Relaxed surfaces of AgCd2GaSe4 (Cm)

Miller indices refer to the conventional cell with roughly a = 15.7 Å, b = 4.2 Å, c = 7.5 Å, beta = 116.7°. A slab's termination, or an adsorbate's site, needn't be the most stable one. Unless it was free, the lattice is the bulk crystal's, which may come from another functional.

A (010) slab (5 Ag, 10 Cd, 5 Ga and 20 Se atoms), relaxed in r2SCAN+rVV10:
40
Lattice="7.3076 0 0 0.6669 13.7041 0 0 0 22.6567" pbc="T T F"
Se 0.92 10.805 6.651
Se 5.122 7.824 6.789
Se 7.381 4.497 7.003
Se 4.852 0.605 7.261
Cd 5.902 10.249 7.486
Cd 5.304 3.061 7.681
Ag 7.802 13.101 7.686
Ga 6.866 6.663 7.77
Ag 4.05 7.072 9.035
Se 1.372 0.879 9.146
Cd 1.35 3.504 9.134
Cd 1.673 10.34 9.06
Ga 3.627 0.088 9.233
Se 3.755 4.464 9.173
Se 4.222 11.303 9.202
Se 1.211 7.53 9.316
Ag 0.12 0.138 11.328
Se 4.802 0.738 11.328
Cd 4.751 3.419 11.328
Se 7.317 4.367 11.328
Ga 7.312 6.815 11.328
Se 5.116 7.779 11.328
Cd 5.551 10.394 11.328
Se 0.707 11.177 11.328
Se 1.211 7.53 13.341
Ga 3.627 0.088 13.424
Se 1.372 0.879 13.511
Cd 1.35 3.504 13.523
Se 3.755 4.464 13.484
Se 4.222 11.303 13.455
Ag 4.05 7.072 13.621
Cd 1.673 10.34 13.597
Ga 6.866 6.663 14.887
Cd 5.304 3.061 14.976
Ag 7.802 13.101 14.97
Cd 5.902 10.249 15.171
Se 4.852 0.605 15.396
Se 7.381 4.497 15.653
Se 5.122 7.824 15.867
Se 0.92 10.805 16.006

A (31-3) slab (5 Ag, 10 Cd, 5 Ga and 20 Se atoms), relaxed in r2SCAN+rVV10 with the first 8 atoms held:
40
Lattice="9.8144 0 0 0.4723 10.0485 0 0 0 23.1039" pbc="T T F"
Se 9.094 7.852 11.419
Ga 0.584 9.991 11.392
Se 8.23 1.67 11.505
Se 4.121 2.481 11.608
Ag 5.233 4.823 11.586
Cd 1.019 5.86 11.558
Cd 5.848 0.534 11.712
Se 3.433 6.687 11.668
Se 8.27 2.139 6.846
Se 4.091 2.914 7.24
Se 8.867 7.542 7.182
Se 3.645 6.843 7.251
Ag 9.633 9.954 7.652
Cd 6.07 1.305 7.762
Cd 1.159 6.218 7.812
Ga 4.816 4.963 8.029
Cd 8.517 3.141 9.204
Ga 7.81 7.549 9.293
Se 1.364 0.056 9.385
Ag 2.729 2.293 9.404
Se 6.085 9.283 9.363
Se 0.985 4.297 9.487
Se 6.709 5.277 9.458
Cd 3.621 8.194 9.573
Ga 2.599 2.275 13.407
Se 1.303 0.17 13.558
Se 0.972 4.093 13.571
Se 6.854 5.006 13.669
Cd 3.693 8.334 13.684
Se 6.156 9.144 13.842
Cd 8.452 2.868 13.945
Ag 8.232 7.41 13.991
Ga 4.856 4.763 14.796
Cd 5.961 1.155 15.368
Se 3.818 2.701 15.511
Cd 1.335 5.958 15.473
Se 3.812 6.608 15.786
Ag 9.307 9.454 15.88
Se 8.231 1.814 16.274
Se 9.098 7.024 16.375

A (31-1) slab (8 Ag, 16 Cd, 8 Ga and 32 Se atoms), relaxed in r2SCAN+rVV10 with the first 24 atoms held:
64
Lattice="8.3931 0 0 -3.4806 15.6303 0 0 0 27.0058" pbc="T T F"
Se 6.419 0.491 11.462
Se 0.482 8.306 11.462
Se 2.061 0.525 11.585
Se 4.517 8.34 11.585
Se 4.385 4.105 12.051
Se 0.395 4.476 12.122
Se -1.552 11.92 12.051
Se 2.851 12.292 12.122
Ga 2.524 4.455 13.442
Ga 4.98 12.271 13.442
Ag 6.521 4.332 13.503
Ag 0.584 12.147 13.503
Cd 6.201 0.045 14.062
Cd 2.174 0.371 14.132
Cd 0.264 7.86 14.062
Cd 4.63 8.186 14.132
Se 2.513 6.577 14.613
Se 4.969 14.392 14.613
Se 6.548 6.612 14.736
Se 0.611 14.427 14.736
Se 6.416 2.377 15.203
Se 0.479 10.192 15.203
Se 2.426 2.748 15.273
Se 4.882 10.563 15.273
Se 4.38 2.149 8.135
Se -1.482 9.984 8.091
Ag 0.008 0.218 8.195
Se 0.085 2.651 8.166
Se 2.407 9.916 8.17
Cd 4.631 11.097 8.152
Cd 2.445 3.787 8.383
Cd 0.463 11.626 8.456
Cd 6.159 3.913 8.559
Se 2.26 6.273 8.751
Se 0.978 14.082 8.907
Se 6.754 6.308 9.046
Se 4.877 13.555 9.019
Ga 0.423 6.186 10.242
Ag 4.39 6.03 10.254
Ag -1.181 13.841 10.318
Ga 2.901 13.965 10.29
Cd 4.175 1.759 10.74
Cd -1.76 9.558 10.678
Cd 0.154 2.109 10.783
Cd 2.594 9.863 10.771
Ag 0.212 2.288 16.62
Ga 4.528 2.683 16.616
Ag 2.652 9.918 16.573
Ga -1.372 10.372 16.656
Cd 4.814 13.128 16.9
Cd 0.678 13.552 17.106
Cd 2.682 6.041 17.208
Cd 6.52 5.951 17.203
Se 4.569 4.515 18.147
Ag -1.597 15.107 18.058
Se -1.402 12.335 18.184
Se 4.236 0.837 18.275
Se -1.689 8.642 18.317
Se 0.367 5.359 18.471
Ga 0.483 7.714 18.535
Ga 2.932 15.543 18.487
Se 2.681 8.427 18.638
Se 2.812 13.172 18.574
Se 0.009 1.016 18.869

A (010) slab (8 Ag, 16 Cd, 8 Ga and 32 Se atoms), relaxed in r2SCAN+rVV10 with the first 32 atoms held:
64
Lattice="7.3076 0 0 0.6669 13.7041 0 0 0 28.8492" pbc="T T F"
Ag 7.303 0.031 11.328
Se 4.7 0.568 11.328
Cd 4.989 3.201 11.328
Se 7.42 4.38 11.328
Ga 7.408 6.804 11.328
Se 5.27 7.78 11.328
Cd 5.517 10.372 11.328
Se 0.632 11.143 11.328
Se 1.283 0.928 13.393
Cd 1.53 3.52 13.393
Se 3.953 4.291 13.393
Ag 3.983 6.883 13.393
Se 1.379 7.421 13.393
Cd 1.669 10.053 13.393
Se 4.1 11.232 13.393
Ga 4.087 13.656 13.393
Ag 7.303 0.031 15.457
Se 4.7 0.568 15.457
Cd 4.989 3.201 15.457
Se 7.42 4.38 15.457
Ga 7.408 6.804 15.457
Se 5.27 7.78 15.457
Cd 5.517 10.372 15.457
Se 0.632 11.143 15.457
Se 1.283 0.928 17.521
Cd 1.53 3.52 17.521
Se 3.953 4.291 17.521
Ag 3.983 6.883 17.521
Se 1.379 7.421 17.521
Cd 1.669 10.053 17.521
Se 4.1 11.232 17.521
Ga 4.087 13.656 17.521
Se 0.861 10.783 6.639
Se 5.21 7.708 6.783
Se 7.473 4.429 7.027
Se 4.799 0.567 7.263
Cd 5.852 10.175 7.459
Cd 5.378 3.005 7.687
Ag 7.75 13.067 7.693
Ga 6.97 6.599 7.798
Ag 4.214 6.968 9.073
Cd 1.586 10.296 9.055
Se 1.307 0.84 9.17
Cd 1.463 3.466 9.154
Se 4.155 11.215 9.173
Ga 4.2 13.695 9.189
Se 3.881 4.37 9.261
Se 1.346 7.481 9.32
Se 4.667 0.628 19.529
Se 0.561 11.222 19.588
Se 7.476 4.363 19.676
Ga 7.521 6.843 19.66
Se 5.294 7.692 19.68
Cd 5.45 10.318 19.695
Ag 0.227 0.116 19.776
Cd 4.907 3.444 19.794
Ga 3.65 13.451 21.052
Ag 3.763 6.215 21.157
Cd 2.057 9.857 21.162
Cd 1.864 3.323 21.39
Se 1.478 7.419 21.587
Se 4.153 11.281 21.822
Se 1.223 0.856 22.066
Se 4.182 3.931 22.21
